Relaxed structures from a DFT study of these cases:
- the reaction C3H9OSi* + H2O → C3H10OSi + OH* at a full inhibitor layer of (dimethylamino)trimethylsilane (bound by SiMe3(NMe2) + H* → SiC3H9* + C2H7N; 3.0 per nm²) on hydroxylated monoclinic ZrO2(-111), with 4.5 bridging OH per nm²
- the reaction C3H9Si* + H2O → C3H10OSi + H* at a full inhibitor layer of (dimethylamino)trimethylsilane (bound by SiMe3(NMe2) + H* → SiC3H9* + C2H7N; 3.0 per nm²) on hydroxylated monoclinic ZrO2(-111), with 4.5 bridging OH per nm²
- H2O adsorbed on a full inhibitor layer of (dimethylamino)trimethylsilane (bound by SiMe3(NMe2) + H* → SiC3H9* + C2H7N; 3.0 per nm²) on hydroxylated monoclinic ZrO2(-111), with 4.5 bridging OH per nm²

They can include metastable forms and reference structures, such as a clean host or a free molecule. Learned potentials proposed many of the starting structures, and made any amorphous part.

A slab (C12H46O79Si4Zr36), relaxed in r2SCAN+rVV10 with the first 45 atoms held:
177
Lattice="11.9703 0 0 -4.9808 11.1149 0 0 0 30" pbc="T T F"
H 0.136 2.003 6.001
H 6.455 5.707 6.001
H 0.808 9.414 6
H 7.439 2.711 6.131
H 1.79 6.416 6.131
H -3.862 10.115 6.135
O -0.314 2.757 6.399
O 6.005 6.461 6.4
O 0.357 10.167 6.4
O 7.946 3.331 6.665
O 2.297 7.037 6.664
O -3.355 10.739 6.665
O 10.665 0.424 7.316
O 5.014 4.129 7.315
O -0.636 7.834 7.316
O 4.149 0.677 7.63
O 8.146 0.699 7.563
Zr 9.684 2.355 7.648
O -1.501 4.382 7.631
O 2.496 4.404 7.561
Zr 4.033 6.059 7.648
O -3.155 8.109 7.562
O 4.819 8.087 7.63
Zr -1.617 9.764 7.648
Zr 3.741 2.632 8.046
Zr -1.91 6.337 8.046
Zr 4.411 10.042 8.046
Zr 6.226 0.108 8.101
Zr 0.575 3.813 8.1
Zr 6.894 7.518 8.101
O 1.751 2.014 8.175
O 8.07 5.719 8.178
O 2.42 9.424 8.178
Zr 0.501 0.4 8.405
Zr 6.821 4.106 8.405
Zr 1.17 7.811 8.405
O 5.89 2.14 8.743
O 0.24 5.845 8.743
O 6.559 9.55 8.743
O -0.659 2.231 9.026
O 5.661 5.936 9.027
O 0.01 9.641 9.027
O 8.57 3.07 9.241
O 2.919 6.775 9.241
O -2.731 10.48 9.241
O 3.793 3.024 9.989
O -1.854 6.729 9.993
O 4.477 10.449 9.98
O 6.676 0.184 10.305
O 1.034 3.898 10.312
O 7.356 7.595 10.315
O 0.25 0.318 10.54
O 6.571 4.035 10.541
O 0.914 7.72 10.543
Zr 5.54 2.041 10.87
Zr -0.102 5.735 10.858
Zr 6.233 9.443 10.857
O 4.244 0.464 11.049
O -1.414 4.171 11.002
O 4.919 7.88 11.012
Zr -0.262 2.331 11.125
Zr 0.409 9.733 11.136
Zr 6.048 6.047 11.152
Zr 8.616 3.556 11.266
Zr 2.973 7.263 11.255
Zr -2.683 10.945 11.269
O 4.1 5.452 11.422
O -1.548 9.131 11.43
O 9.764 1.74 11.454
Zr 8.426 0.163 11.567
Zr 2.797 3.868 11.604
Zr -2.877 7.575 11.607
O 1.811 1.865 11.887
O 8.094 5.584 11.917
O 2.482 9.286 11.872
O 7.308 1.994 12.062
O 1.659 5.694 12.099
O -4.002 9.396 12.091
O 5.192 10.306 12.438
O 4.556 2.963 12.454
O -1.148 6.564 12.47
O -0.146 2.946 13.108
O 0.483 10.209 13.131
O 6.117 6.573 13.192
O 8.937 3.654 13.448
O 3.35 7.366 13.411
O -2.333 11.037 13.449
O 8.131 0.073 13.692
O 2.474 3.771 13.736
O -3.174 7.508 13.746
Zr 1.562 1.769 14.022
Zr 2.221 9.158 14.034
O 0.205 0.252 14.093
Zr 7.843 5.496 14.059
O 0.867 7.634 14.071
Zr 7.714 2.056 14.328
Zr 2.104 5.832 14.312
O 6.601 3.891 14.396
Zr -1.078 7.041 14.415
Zr -3.583 9.542 14.425
Zr 5.245 10.752 14.376
O 5.731 1.448 14.458
Zr 4.57 3.31 14.477
Zr -1.221 3.612 14.617
Zr -0.566 10.985 14.632
Zr 5.028 7.298 14.728
O 6.453 8.966 14.747
O 0.189 5.253 14.812
O 9.803 1.704 14.895
O 4.157 5.325 14.875
O -1.476 9.024 14.959
O 3.302 1.709 15.14
O -2.323 5.417 15.108
O 4.016 9.182 15.075
O 0.396 2.606 15.67
O 6.76 6.347 15.744
O 1.151 10.095 15.69
O 2.58 6.994 16.033
H 1.681 10.78 16.123
H 0.905 3.117 16.306
O -3.386 10.462 16.266
O 7.537 1.895 16.418
H 6.055 2.599 16.713
O 5.144 3.022 16.72
H -0.29 7.749 16.83
H 4.207 10.52 16.996
H 10.642 0.458 17.051
H 4.546 2.355 17.077
H 9.381 4.066 17.141
H -0.252 5.976 17.111
H -2.906 8.016 17.162
H -2.556 6.293 17.321
H 4.552 0.171 17.422
H 2.401 2.301 17.362
Si 7.001 6.609 17.362
H 4.778 7.725 17.45
H 6.083 8.919 17.401
C 9.684 0.222 17.531
H -1.23 2.973 17.499
C 0.095 6.945 17.475
Si 1.961 7.064 17.548
Si 8.593 1.744 17.669
C 8.766 7.095 17.67
Si -2.914 10.962 17.744
C 9.722 3.251 17.787
C 5.789 7.953 17.812
H -0.792 9.599 17.755
H 2.512 4.678 18.006
H 1.787 9.483 17.989
C -1.083 10.619 18.002
C 1.889 1.684 18.101
H 7.286 4.275 18.107
H 0.844 1.995 18.162
H 5.619 4.775 18.322
C 6.651 5.11 18.401
C 2.619 5.623 18.547
H -0.356 7.113 18.456
C 2.312 8.655 18.468
H 4.933 10.94 18.524
H 3.365 8.916 18.552
H -3.012 7.225 18.738
H 9.775 3.667 18.796
H 3.681 5.746 18.77
H 5.692 8.059 18.896
H -0.819 10.802 19.049
H 2.345 1.881 19.077
C -3.877 10.178 19.143
H 7.045 10.48 19.096
H 7.008 0.604 19.18
C 7.571 1.541 19.224
H -3.844 9.092 19.169
H 6.859 2.357 19.367
H 6.871 5.34 19.449
H 2.09 5.521 19.498
H 1.913 8.556 19.483
H 8.208 1.495 20.111
H -3.474 10.551 20.089

A slab (C12H44O78Si4Zr36), relaxed in r2SCAN+rVV10 with the first 45 atoms held:
174
Lattice="11.9703 0 0 -4.9808 11.1149 0 0 0 30" pbc="T T F"
H 0.136 2.003 6.001
H 6.455 5.707 6.001
H 0.808 9.414 6
H 7.439 2.711 6.131
H 1.79 6.416 6.131
H -3.862 10.115 6.135
O -0.314 2.757 6.399
O 6.005 6.461 6.4
O 0.357 10.167 6.4
O 7.946 3.331 6.665
O 2.297 7.037 6.664
O -3.355 10.739 6.665
O 10.665 0.424 7.316
O 5.014 4.129 7.315
O -0.636 7.834 7.316
O 4.149 0.677 7.63
O 8.146 0.699 7.563
Zr 9.684 2.355 7.648
O -1.501 4.382 7.631
O 2.496 4.404 7.561
Zr 4.033 6.059 7.648
O -3.155 8.109 7.562
O 4.819 8.087 7.63
Zr -1.617 9.764 7.648
Zr 3.741 2.632 8.046
Zr -1.91 6.337 8.046
Zr 4.411 10.042 8.046
Zr 6.226 0.108 8.101
Zr 0.575 3.813 8.1
Zr 6.894 7.518 8.101
O 1.751 2.014 8.175
O 8.07 5.719 8.178
O 2.42 9.424 8.178
Zr 0.501 0.4 8.405
Zr 6.821 4.106 8.405
Zr 1.17 7.811 8.405
O 5.89 2.14 8.743
O 0.24 5.845 8.743
O 6.559 9.55 8.743
O -0.659 2.231 9.026
O 5.661 5.936 9.027
O 0.01 9.641 9.027
O 8.57 3.07 9.241
O 2.919 6.775 9.241
O -2.731 10.48 9.241
O 3.793 3.032 9.985
O -1.861 6.715 9.992
O 4.479 10.438 9.985
O 6.681 0.18 10.306
O 1.025 3.891 10.304
O 7.354 7.599 10.316
O 0.25 0.314 10.545
O 6.57 4.029 10.536
O 0.91 7.727 10.541
Zr 5.552 2.039 10.85
Zr -0.099 5.734 10.857
Zr 6.224 9.439 10.858
O 4.251 0.475 11.028
O -1.408 4.165 11.047
O 4.911 7.875 11.017
Zr -0.254 2.323 11.143
Zr 6.048 6.039 11.131
Zr 0.395 9.74 11.154
Zr 8.619 3.538 11.273
Zr 2.959 7.252 11.272
Zr -2.677 10.973 11.259
O 4.103 5.456 11.436
O -1.564 9.142 11.409
O 9.764 1.722 11.451
Zr 8.426 0.156 11.571
Zr 2.766 3.882 11.596
Zr -2.868 7.568 11.598
O 1.819 1.883 11.889
O 8.104 5.56 11.909
O 2.459 9.279 11.889
O 7.302 1.985 12.064
O 1.643 5.698 12.074
O -3.994 9.399 12.106
O 4.567 2.994 12.428
O -1.115 6.625 12.46
O 5.178 10.262 12.453
O -0.141 2.882 13.132
O 6.162 6.608 13.154
O 0.43 10.189 13.166
O -2.285 11.082 13.398
O 8.932 3.626 13.467
O 3.295 7.344 13.466
O 8.131 0.057 13.687
O 2.477 3.789 13.722
O -3.185 7.478 13.723
O 0.193 0.232 14.013
Zr 2.189 9.188 14.034
Zr 1.569 1.745 14.072
Zr 7.863 5.47 14.06
O 0.9 7.628 14.307
Zr -3.558 9.539 14.312
Zr 7.703 2.011 14.376
Zr 4.583 3.327 14.382
Zr 2.082 5.8 14.42
Zr -1.092 7.01 14.423
Zr 5.248 10.74 14.392
O 5.701 1.474 14.472
O 6.618 3.87 14.459
Zr -1.226 3.587 14.62
O 0.1 5.204 14.664
Zr 5.091 7.306 14.665
Zr -0.626 11.007 14.715
O 6.507 8.987 14.831
O 9.841 1.653 14.879
O 4.19 5.381 14.884
O -1.511 9 14.915
O 3.357 1.829 15.143
O -2.36 5.408 15.138
O 4 9.127 15.092
O 0.427 2.618 15.697
O 6.737 6.282 15.737
O 1.157 10.148 15.692
O -3.044 10.846 15.918
H 1.661 10.878 16.1
H 0.946 3.112 16.339
O 7.615 1.537 16.371
O 2.123 6.196 16.403
H -0.597 7.883 16.783
H 10.711 0.242 16.97
H 6.083 3.358 17.033
H 4.506 4.233 17.048
H -1.01 6.128 16.957
H 9.235 3.879 17.149
H 4.348 10.234 17.199
H 10.689 2.846 17.284
Si 6.353 5.857 17.295
H 4.17 7.088 17.257
H 4.569 0.745 17.449
C -0.491 6.981 17.403
C 5.515 4.187 17.47
Si -2.76 10.933 17.529
C 9.819 0.022 17.574
Si 8.648 1.495 17.638
H -0.37 10.086 17.593
C 9.7 3.057 17.703
H 5.514 8.173 17.709
H 2.145 8.963 17.724
H 8.781 5.938 17.832
Si 1.319 6.634 17.753
C 5.118 7.159 17.807
H -3.092 8.516 17.846
C -0.916 10.985 17.884
H 2.075 2.241 17.996
H 0.465 1.505 18.115
H 7.395 9.401 18.207
C 1.524 1.356 18.327
H -1.02 7.21 18.333
C -3.489 9.414 18.326
C 7.854 5.903 18.405
H 5.399 3.961 18.536
C 1.97 8.221 18.507
H 0.886 4.347 18.635
H 5.213 10.902 18.576
H 9.862 3.427 18.718
H 4.842 7.019 18.857
H 7.89 5.02 19.047
C 1.42 5.234 18.989
H 7.831 6.785 19.046
H -0.787 11.095 18.966
H 2.889 8.101 19.078
H 7.034 0.417 19.166
C 7.633 1.332 19.198
H 2.459 4.942 19.168
H 1.21 8.63 19.18
H 6.944 2.172 19.317
H 1.647 1.292 19.413
H -3.264 9.351 19.394
H 0.981 5.515 19.95
H 8.266 1.286 20.088

A slab (C9H36O78Si3Zr36), relaxed in r2SCAN+rVV10 with the first 45 atoms held:
162
Lattice="11.9703 0 0 -4.9808 11.1149 0 0 0 30" pbc="T T F"
H 0.136 2.003 6.001
H 6.455 5.707 6.001
H 0.808 9.414 6
H 7.439 2.711 6.131
H 1.79 6.416 6.131
H -3.862 10.115 6.135
O -0.314 2.757 6.399
O 6.005 6.461 6.4
O 0.357 10.167 6.4
O 7.946 3.331 6.665
O 2.297 7.037 6.664
O -3.355 10.739 6.665
O 10.665 0.424 7.316
O 5.014 4.129 7.315
O -0.636 7.834 7.316
O 4.149 0.677 7.63
O 8.146 0.699 7.563
Zr 9.684 2.355 7.648
O -1.501 4.382 7.631
O 2.496 4.404 7.561
Zr 4.033 6.059 7.648
O -3.155 8.109 7.562
O 4.819 8.087 7.63
Zr -1.617 9.764 7.648
Zr 3.741 2.632 8.046
Zr -1.91 6.337 8.046
Zr 4.411 10.042 8.046
Zr 6.226 0.108 8.101
Zr 0.575 3.813 8.1
Zr 6.894 7.518 8.101
O 1.751 2.014 8.175
O 8.07 5.719 8.178
O 2.42 9.424 8.178
Zr 0.501 0.4 8.405
Zr 6.821 4.106 8.405
Zr 1.17 7.811 8.405
O 5.89 2.14 8.743
O 0.24 5.845 8.743
O 6.559 9.55 8.743
O -0.659 2.231 9.026
O 5.661 5.936 9.027
O 0.01 9.641 9.027
O 8.57 3.07 9.241
O 2.919 6.775 9.241
O -2.731 10.48 9.241
O 3.794 3.025 9.984
O -1.866 6.705 9.992
O 4.474 10.434 9.987
O 6.681 0.177 10.311
O 1.024 3.886 10.3
O 7.351 7.599 10.316
O 0.246 0.311 10.544
O 6.571 4.03 10.535
O 0.911 7.728 10.54
Zr -0.097 5.732 10.85
Zr 5.555 2.037 10.852
Zr 6.22 9.439 10.858
O 4.257 0.473 11.048
O 4.91 7.874 11.022
Zr -0.255 2.319 11.147
O -1.405 4.168 11.065
Zr 6.048 6.036 11.132
Zr 0.392 9.738 11.159
Zr 8.619 3.539 11.276
Zr 2.958 7.254 11.275
Zr -2.679 10.971 11.26
O 4.102 5.456 11.437
O -1.573 9.143 11.39
O 9.76 1.721 11.45
Zr 8.424 0.153 11.577
Zr 2.769 3.875 11.586
Zr -2.873 7.572 11.592
O 1.817 1.875 11.891
O 8.106 5.558 11.916
O 2.449 9.277 11.903
O 7.305 1.987 12.064
O 1.64 5.693 12.067
O -3.998 9.4 12.109
O 4.574 3.001 12.423
O -1.089 6.672 12.446
O 5.177 10.263 12.455
O -0.155 2.851 13.136
O 6.167 6.612 13.151
O 0.403 10.12 13.193
O -2.284 11.063 13.4
O 8.929 3.635 13.485
O 3.271 7.343 13.468
O 8.122 0.055 13.692
O 2.476 3.766 13.697
O -3.187 7.477 13.711
O 0.188 0.228 14.031
Zr 1.561 1.736 14.083
Zr 7.858 5.477 14.076
Zr 2.172 9.174 14.059
Zr -3.559 9.531 14.314
O 5.695 1.46 14.448
Zr 7.694 2.009 14.38
Zr 4.58 3.32 14.382
Zr 2.083 5.745 14.401
Zr -1.092 7.006 14.404
Zr 5.24 10.739 14.394
O 6.611 3.87 14.457
O 0.937 7.592 14.503
Zr -1.23 3.584 14.624
O 0.062 5.199 14.587
Zr 5.085 7.312 14.652
Zr -0.639 10.995 14.739
O 6.505 8.985 14.832
O 9.839 1.645 14.893
O 4.179 5.393 14.86
O -1.523 8.974 14.961
O 3.362 1.824 15.135
O 3.996 9.128 15.093
O -2.361 5.445 15.166
O 0.459 2.683 15.701
O 6.693 6.279 15.742
O 1.155 10.169 15.71
O -3.021 10.867 15.899
H 1.658 10.902 16.112
H 1.016 3.322 16.173
O 7.594 1.573 16.377
O 2.067 5.508 16.424
H 1.238 5.684 16.876
H 10.627 0.201 17.01
H 6.026 3.344 16.992
H 4.418 4.179 17.005
H 9.229 3.904 17.172
H 3.95 6.914 17.224
H 10.672 2.852 17.29
Si 6.223 5.847 17.278
H 4.227 10.251 17.253
C 5.43 4.154 17.424
H 4.534 0.741 17.477
H 5.224 8.141 17.537
Si -2.789 10.928 17.524
C 9.733 0.022 17.622
H -0.409 10.079 17.606
Si 8.608 1.531 17.659
C 9.688 3.072 17.716
C 4.908 7.11 17.724
H -3.059 8.496 17.81
H 8.623 6.012 17.864
C -0.951 10.978 17.905
H 1.975 2.23 18.025
H 0.392 1.45 18.09
H 7.373 9.323 18.052
C 1.447 1.323 18.329
C -3.525 9.378 18.257
C 7.692 5.941 18.43
H 5.308 3.915 18.486
H 5.123 10.899 18.623
H 9.862 3.431 18.733
H 4.682 7.044 18.792
H -0.826 11.08 18.988
H 7.755 5.057 19.067
H 7.635 6.819 19.074
H 6.935 0.532 19.182
C 7.572 1.42 19.211
H 6.918 2.289 19.315
H -3.385 9.316 19.339
H 1.543 1.232 19.416
H 8.195 1.358 20.106

A slab (C9H36O78Si3Zr36), relaxed in r2SCAN+rVV10 with the first 45 atoms held:
162
Lattice="11.9703 0 0 -4.9808 11.1149 0 0 0 30" pbc="T T F"
H 0.136 2.003 6.001
H 6.455 5.707 6.001
H 0.808 9.414 6
H 7.439 2.71 6.131
H 1.79 6.416 6.131
H -3.862 10.115 6.135
O -0.314 2.757 6.399
O 6.005 6.461 6.4
O 0.357 10.167 6.4
O 7.946 3.331 6.665
O 2.297 7.037 6.664
O -3.355 10.739 6.665
O 10.665 0.424 7.316
O 5.014 4.129 7.315
O -0.636 7.834 7.316
O 4.15 0.677 7.63
O 8.146 0.699 7.563
Zr 9.684 2.355 7.648
O -1.501 4.382 7.631
O 2.496 4.404 7.561
Zr 4.033 6.059 7.648
O -3.154 8.109 7.562
O 4.819 8.087 7.63
Zr -1.617 9.764 7.648
Zr 3.741 2.632 8.046
Zr -1.91 6.337 8.046
Zr 4.411 10.042 8.046
Zr 6.226 0.108 8.101
Zr 0.575 3.813 8.1
Zr 6.894 7.518 8.101
O 1.75 2.014 8.175
O 8.07 5.719 8.178
O 2.42 9.424 8.178
Zr 0.501 0.4 8.405
Zr 6.821 4.106 8.405
Zr 1.17 7.811 8.405
O 5.89 2.14 8.743
O 0.24 5.845 8.743
O 6.559 9.55 8.743
O -0.659 2.231 9.026
O 5.661 5.936 9.027
O 0.01 9.641 9.027
O 8.57 3.07 9.241
O 2.919 6.775 9.241
O -2.731 10.48 9.241
O 3.797 3.017 9.982
O -1.87 6.701 9.993
O 4.471 10.424 9.991
O 6.681 0.173 10.314
O 1.019 3.886 10.298
O 7.35 7.599 10.318
O 0.245 0.309 10.545
O 6.574 4.028 10.535
O 0.912 7.729 10.538
Zr 5.56 2.033 10.851
Zr -0.103 5.736 10.852
Zr 6.221 9.44 10.86
O 4.914 7.873 11.039
O 4.259 0.474 11.058
Zr -0.254 2.317 11.146
O -1.405 4.171 11.083
Zr 6.05 6.033 11.132
Zr 0.389 9.736 11.162
Zr 8.619 3.535 11.278
Zr 2.959 7.252 11.274
Zr -2.681 10.975 11.263
O 9.755 1.719 11.44
O 4.102 5.454 11.428
O -1.58 9.15 11.381
Zr 8.425 0.148 11.584
Zr 2.77 3.873 11.572
Zr -2.873 7.577 11.596
O 1.816 1.875 11.889
O 8.106 5.557 11.922
O 2.446 9.27 11.912
O 7.304 1.982 12.07
O 1.641 5.693 12.062
O -4.002 9.402 12.118
O 4.589 3.012 12.417
O -1.084 6.712 12.438
O 5.183 10.271 12.462
O -0.171 2.805 13.135
O 6.147 6.566 13.164
O 0.389 10.093 13.2
O -2.294 11.065 13.403
O 8.91 3.629 13.49
O 3.26 7.321 13.469
O 8.113 0.04 13.697
O 2.489 3.766 13.669
O -3.197 7.469 13.714
O 0.188 0.22 14.085
Zr 1.546 1.748 14.097
Zr 7.856 5.469 14.081
Zr 2.158 9.161 14.067
Zr -3.562 9.531 14.324
O 5.682 1.459 14.436
Zr 7.686 1.999 14.382
Zr 4.577 3.319 14.373
O 0.035 5.185 14.437
Zr 2.042 5.721 14.385
Zr -1.1 6.997 14.407
Zr 5.233 10.728 14.406
O 6.603 3.867 14.498
Zr -1.233 3.575 14.625
O 0.942 7.57 14.566
Zr 5.071 7.299 14.652
Zr -0.656 10.993 14.746
O 6.497 8.97 14.83
O 9.825 1.636 14.887
O 4.138 5.41 14.958
O -1.531 8.969 14.952
O 3.361 1.841 15.134
O 3.984 9.107 15.101
O -2.357 5.439 15.173
O 0.464 2.744 15.687
O 1.145 10.172 15.708
O 6.698 6.295 15.757
O -2.969 10.872 15.906
H 0.988 3.483 16.088
H 1.651 10.907 16.105
O 1.817 5.078 16.335
O 7.592 1.518 16.374
H 2.626 5.035 16.851
H 10.701 0.242 16.96
H 4.599 4.07 17.038
H 6.235 3.367 17.134
H 9.172 3.874 17.169
H 4.335 10.232 17.175
H 10.655 2.885 17.306
Si 6.301 5.879 17.312
H 4.036 7.03 17.286
H 4.58 0.812 17.466
C 5.582 4.159 17.511
Si -2.745 10.983 17.531
C 9.811 0.013 17.562
Si 8.631 1.48 17.639
C 9.653 3.056 17.715
H 5.338 8.154 17.721
H -0.357 10.157 17.657
H 8.716 6.032 17.849
C 4.988 7.123 17.825
H 1.951 2.295 17.939
H -2.933 8.56 17.907
C -0.908 11.064 17.918
H 7.457 9.334 18.04
H 0.403 1.472 18.088
C 1.468 1.383 18.298
C -3.455 9.438 18.296
C 7.792 6.012 18.43
H 5.426 3.966 18.578
H 5.206 10.88 18.559
H 9.8 3.42 18.736
H 4.735 6.979 18.88
H 4.183 0.088 18.998
H 7.759 6.922 19.029
H 7.846 5.161 19.111
H 7.038 0.363 19.167
C 7.622 1.288 19.201
H 6.918 2.113 19.328
H 1.6 1.336 19.384
H -3.368 9.423 19.385
H 8.26 1.25 20.087
